Relaxed structures from a DFT study of these cases:
- the (201) surface of CoSi (P213)
- the (110) surface of CoSi (P213)
- the (301) surface of CoSi (P213)
- the (100) surface of CoSi (P213)
- the (310) surface of CoSi (P213)
- the (210) surface of CoSi (P213)

They can include metastable forms and reference structures, such as a clean host or a free molecule. Learned potentials proposed many of the starting structures, and made any amorphous part.

A slab (36 Co and 36 Si atoms), relaxed in rev-vdW-DF2 with the first 16 atoms held:
72
Lattice="4.4191 0 0 0 13.9746 0 0 0 26" pbc="T T F"
Co 1.569 13.387 10.857
Si 1.515 1.837 10.97
Co 2.85 5.185 11.262
Si 2.905 7.506 11.41
Si 0.695 4.373 11.59
Co 0.64 6.694 11.738
Si 3.724 10.041 12.029
Co 3.779 12.466 12.143
Co 1.569 9.195 12.254
Si 1.515 11.619 12.367
Co 2.85 0.993 12.659
Si 2.905 3.313 12.807
Si 0.695 0.18 12.987
Co 0.64 2.501 13.135
Si 3.724 5.849 13.427
Co 3.779 8.274 13.54
Si 0.569 7.206 6.1
Co 0.603 9.416 6.35
Si 3.797 12.825 6.456
Si 1.547 0.466 6.702
Co 3.789 1.197 6.692
Co 1.58 12.078 6.759
Si 0.669 3.024 7.196
Co 2.857 3.751 7.168
Si 2.867 6.021 7.172
Co 0.625 5.356 7.499
Si 3.673 8.676 7.839
Co 3.802 11.091 7.977
Co 1.633 7.75 8.076
Si 1.595 10.256 8.124
Co 2.874 13.588 8.525
Si 2.882 1.929 8.608
Si 0.711 12.785 8.776
Co 0.629 1.101 8.983
Si 3.722 4.43 9.204
Co 3.796 6.882 9.352
Co 1.523 3.607 9.454
Si 1.517 6.002 9.566
Co 2.854 9.378 9.879
Si 2.915 11.703 10.014
Si 0.703 8.569 10.18
Co 0.651 10.875 10.337
Si 3.721 0.266 10.647
Co 3.772 2.697 10.746
Co 1.562 4.988 13.651
Si 1.512 7.42 13.75
Co 2.861 10.785 14.06
Si 2.913 13.091 14.217
Si 0.705 9.958 14.383
Co 0.645 12.282 14.518
Si 3.726 1.684 14.831
Co 3.732 4.079 14.943
Co 1.587 0.804 15.045
Si 1.512 3.256 15.193
Co 2.838 6.585 15.414
Si 2.92 8.875 15.621
Si 0.672 5.757 15.789
Co 0.664 8.073 15.872
Si 3.805 11.405 16.272
Co 3.842 13.91 16.321
Co 1.592 10.57 16.42
Si 1.464 12.984 16.558
Co 2.834 2.329 16.898
Si 0.657 1.665 17.225
Co 0.648 3.935 17.229
Si 2.878 4.662 17.201
Co 3.788 9.583 17.638
Co 1.579 6.489 17.705
Si 3.755 7.22 17.695
Si 1.587 8.836 17.941
Co 2.813 12.244 18.046
Si 2.778 0.479 18.297

A slab (36 Co and 34 Si atoms), relaxed in rev-vdW-DF2 with the first 16 atoms held:
70
Lattice="4.4191 0 0 0 13.9746 0 0 0 26" pbc="T T F"
Co 1.569 13.387 10.709
Si 1.515 1.837 10.822
Co 2.85 5.185 11.114
Si 2.905 7.506 11.262
Si 0.695 4.373 11.442
Co 0.64 6.694 11.59
Si 3.724 10.041 11.881
Co 3.779 12.466 11.995
Co 1.569 9.195 12.106
Si 1.515 11.619 12.22
Co 2.85 0.993 12.511
Si 2.905 3.313 12.659
Si 0.695 0.18 12.839
Co 0.64 2.501 12.987
Si 3.724 5.849 13.279
Co 3.779 8.274 13.392
Co 0.636 9.619 6.261
Si 3.791 12.823 6.3
Co 3.788 1.193 6.54
Si 1.544 0.472 6.558
Co 1.575 12.075 6.622
Si 0.628 3.052 7.046
Co 2.807 3.763 7.025
Si 2.811 6.043 7.032
Co 0.565 5.324 7.452
Si 3.706 8.556 7.578
Co 3.824 11.105 7.83
Co 1.589 7.805 7.878
Si 1.638 10.271 8.031
Co 2.872 13.592 8.379
Si 2.877 1.934 8.452
Si 0.711 12.795 8.636
Co 0.617 1.104 8.838
Si 3.699 4.43 9.067
Co 3.785 6.902 9.205
Co 1.527 3.591 9.32
Si 1.513 6.028 9.4
Co 2.88 9.36 9.708
Si 2.929 11.7 9.873
Si 0.719 8.57 10.008
Co 0.663 10.876 10.19
Si 3.719 0.268 10.503
Co 3.771 2.699 10.602
Co 1.561 4.986 13.499
Si 1.51 7.418 13.598
Co 2.873 10.785 13.911
Si 2.928 13.091 14.093
Si 0.719 9.961 14.228
Co 0.671 12.301 14.393
Si 3.722 1.658 14.701
Co 3.737 4.095 14.781
Co 1.575 0.784 14.896
Si 1.489 3.256 15.034
Co 2.827 6.582 15.262
Si 2.92 8.865 15.465
Si 0.667 5.752 15.649
Co 0.662 8.069 15.722
Si 3.848 11.391 16.07
Co 3.798 13.856 16.222
Co 1.615 10.555 16.271
Si 1.497 13.106 16.523
Co 2.775 2.362 16.649
Si 0.601 1.643 17.069
Co 0.597 3.923 17.076
Si 2.837 4.634 17.055
Si 3.754 7.214 17.543
Co 3.783 9.586 17.479
Co 1.579 6.493 17.562
Si 1.581 8.838 17.801
Co 2.844 12.039 17.84

A slab (36 Co and 34 Si atoms, net moment 3.6 μB), relaxed in rev-vdW-DF2 with the first 16 atoms held:
70
Lattice="4.4191 0 0 0 13.9746 0 0 0 26" pbc="T T F"
Co 1.569 13.387 10.709
Si 1.515 1.837 10.822
Co 2.85 5.185 11.114
Si 2.905 7.506 11.262
Si 0.695 4.373 11.442
Co 0.64 6.694 11.59
Si 3.724 10.041 11.881
Co 3.779 12.466 11.995
Co 1.569 9.195 12.106
Si 1.515 11.619 12.22
Co 2.85 0.993 12.511
Si 2.905 3.313 12.659
Si 0.695 0.18 12.839
Co 0.64 2.501 12.987
Si 3.724 5.849 13.279
Co 3.779 8.274 13.392
Co 0.617 9.665 6.23
Si 3.805 12.826 6.299
Co 3.792 1.193 6.542
Si 1.548 0.474 6.555
Co 1.587 12.07 6.628
Si 0.63 3.051 7.046
Co 2.809 3.762 7.025
Si 2.812 6.043 7.035
Co 0.568 5.321 7.456
Si 3.704 8.561 7.582
Co 3.822 11.108 7.825
Co 1.58 7.81 7.87
Si 1.641 10.265 8.036
Co 2.873 13.594 8.378
Si 2.877 1.935 8.452
Si 0.712 12.795 8.635
Co 0.618 1.103 8.839
Si 3.699 4.429 9.067
Co 3.785 6.901 9.203
Co 1.527 3.59 9.321
Si 1.514 6.029 9.4
Co 2.88 9.357 9.712
Si 2.928 11.7 9.871
Si 0.717 8.571 10.006
Co 0.66 10.876 10.191
Si 3.72 0.268 10.504
Co 3.771 2.699 10.602
Co 1.562 4.987 13.499
Si 1.51 7.418 13.597
Co 2.87 10.784 13.91
Si 2.926 13.089 14.095
Si 0.718 9.96 14.229
Co 0.67 12.303 14.389
Si 3.724 1.657 14.701
Co 3.737 4.096 14.78
Co 1.576 0.785 14.898
Si 1.489 3.257 15.033
Co 2.828 6.583 15.262
Si 2.921 8.866 15.466
Si 0.668 5.751 15.648
Co 0.663 8.066 15.723
Si 3.85 11.396 16.065
Co 3.79 13.85 16.231
Co 1.613 10.553 16.276
Si 1.495 13.1 16.519
Co 2.778 2.365 16.645
Si 0.602 1.643 17.066
Co 0.599 3.924 17.076
Si 2.84 4.635 17.054
Si 3.758 7.212 17.546
Co 3.797 9.591 17.473
Co 1.583 6.493 17.559
Si 1.595 8.835 17.801
Co 2.827 11.996 17.871

A slab (38 Co and 38 Si atoms), relaxed in rev-vdW-DF2 with the first 16 atoms held:
76
Lattice="4.4191 0 0 0 13.9746 0 0 0 26" pbc="T T F"
Si 0.695 8.565 11.15
Co 0.64 10.886 11.298
Si 3.724 0.259 11.59
Co 3.779 2.684 11.703
Co 1.569 13.387 11.815
Si 1.515 1.837 11.928
Co 2.85 5.185 12.22
Si 2.905 7.506 12.367
Si 0.695 4.373 12.548
Co 0.64 6.694 12.696
Si 3.724 10.041 12.987
Co 3.779 12.466 13.101
Co 1.569 9.195 13.212
Si 1.515 11.619 13.325
Co 2.85 0.993 13.617
Si 2.905 3.313 13.765
Si 3.838 3.06 6.075
Si 1.544 4.707 6.288
Co 3.784 5.412 6.27
Co 1.616 2.338 6.366
Co 2.821 7.97 6.74
Si 2.849 10.262 6.748
Si 0.64 7.259 6.756
Co 0.598 9.531 7.172
Si 3.81 12.824 7.347
Si 1.566 0.369 7.523
Co 3.816 1.24 7.515
Co 1.609 12.003 7.622
Co 2.88 3.811 8.101
Si 2.879 6.132 8.178
Si 0.709 2.979 8.358
Co 0.623 5.287 8.556
Si 3.707 8.631 8.775
Co 3.805 11.098 8.929
Co 1.531 7.789 9.028
Si 1.529 10.221 9.122
Co 2.853 13.569 9.397
Si 2.9 1.896 9.54
Si 0.713 12.779 9.724
Co 0.636 1.094 9.902
Si 3.72 4.449 10.211
Co 3.772 6.894 10.311
Co 1.571 3.597 10.43
Si 1.512 6.037 10.533
Co 2.85 9.377 10.819
Si 2.904 11.701 10.964
Si 0.695 0.177 13.951
Co 0.64 2.501 14.096
Si 3.722 5.841 14.382
Co 3.781 8.281 14.485
Co 1.563 4.985 14.604
Si 1.51 7.429 14.704
Co 2.846 10.784 15.014
Si 2.923 13.074 15.191
Si 0.69 9.982 15.375
Co 0.643 12.284 15.519
Si 3.739 1.657 15.793
Co 3.74 4.089 15.887
Co 1.596 0.78 15.986
Si 1.498 3.247 16.14
Co 2.833 6.591 16.359
Si 2.918 8.899 16.558
Si 0.669 5.746 16.737
Co 0.67 8.067 16.814
Co 3.819 13.85 17.293
Co 1.606 10.638 17.401
Si 3.775 11.509 17.393
Si 1.6 13.029 17.568
Co 2.807 2.347 17.743
Si 0.639 1.616 18.168
Co 0.611 3.907 18.175
Si 2.849 4.619 18.159
Co 3.826 9.54 18.549
Co 1.574 6.466 18.645
Si 3.752 7.171 18.627
Si 1.628 8.818 18.84

A slab (38 Co and 38 Si atoms), relaxed in rev-vdW-DF2 with the first 16 atoms held:
76
Lattice="4.4191 0 0 0 13.9746 0 0 0 27" pbc="T T F"
Co 1.569 3.605 11.185
Si 1.515 6.029 11.298
Co 2.85 9.377 11.59
Si 2.905 11.698 11.738
Si 0.695 8.565 11.918
Co 0.64 10.886 12.066
Si 3.724 0.259 12.358
Co 3.779 2.684 12.471
Co 1.569 13.387 12.582
Si 1.515 1.837 12.696
Co 2.85 5.185 12.987
Si 2.905 7.506 13.135
Si 0.695 4.373 13.316
Co 0.64 6.694 13.463
Si 3.724 10.041 13.755
Co 3.779 12.466 13.868
Si 2.838 0.521 6.138
Co 2.808 12.204 6.178
Si 0.596 11.434 6.363
Co 0.585 13.736 6.566
Si 3.801 3.074 6.749
Co 1.596 2.249 7.02
Si 1.559 4.678 7.007
Co 3.799 5.409 7.012
Si 2.889 10.242 7.384
Si 0.676 7.24 7.516
Co 2.864 7.954 7.485
Co 0.64 9.541 7.852
Si 3.718 12.832 8.186
Co 3.807 1.323 8.311
Co 1.564 11.977 8.441
Si 1.535 0.452 8.503
Co 2.856 3.787 8.819
Si 2.878 6.116 8.93
Si 0.713 3.005 9.109
Co 0.621 5.292 9.307
Si 3.724 8.625 9.52
Co 3.787 11.068 9.678
Co 1.534 7.793 9.784
Si 1.525 10.197 9.877
Co 2.858 13.569 10.203
Si 2.909 1.917 10.347
Si 0.702 12.752 10.524
Co 0.647 1.096 10.678
Si 3.716 4.459 10.967
Co 3.771 6.89 11.072
Co 1.562 9.181 13.982
Si 1.506 11.612 14.086
Co 2.857 1.001 14.376
Si 2.911 3.319 14.529
Si 0.699 0.179 14.706
Co 0.648 2.502 14.85
Si 3.734 5.874 15.176
Co 3.744 8.277 15.269
Co 1.578 5.003 15.375
Si 1.514 7.446 15.533
Co 2.831 10.779 15.746
Si 2.923 13.066 15.944
Si 0.669 9.955 16.123
Co 0.646 12.284 16.234
Si 3.744 1.644 16.551
Co 3.773 4.094 16.612
Co 1.598 0.774 16.743
Si 1.509 3.239 16.868
Co 2.849 6.529 17.201
Si 2.886 8.831 17.537
Co 0.654 8.116 17.569
Si 0.679 5.828 17.669
Co 1.59 10.662 18.041
Si 3.768 11.393 18.046
Co 3.806 13.822 18.033
Si 1.592 12.997 18.304
Co 2.795 2.335 18.487
Si 2.805 4.637 18.69
Si 0.628 1.576 18.915
Co 0.598 3.867 18.875
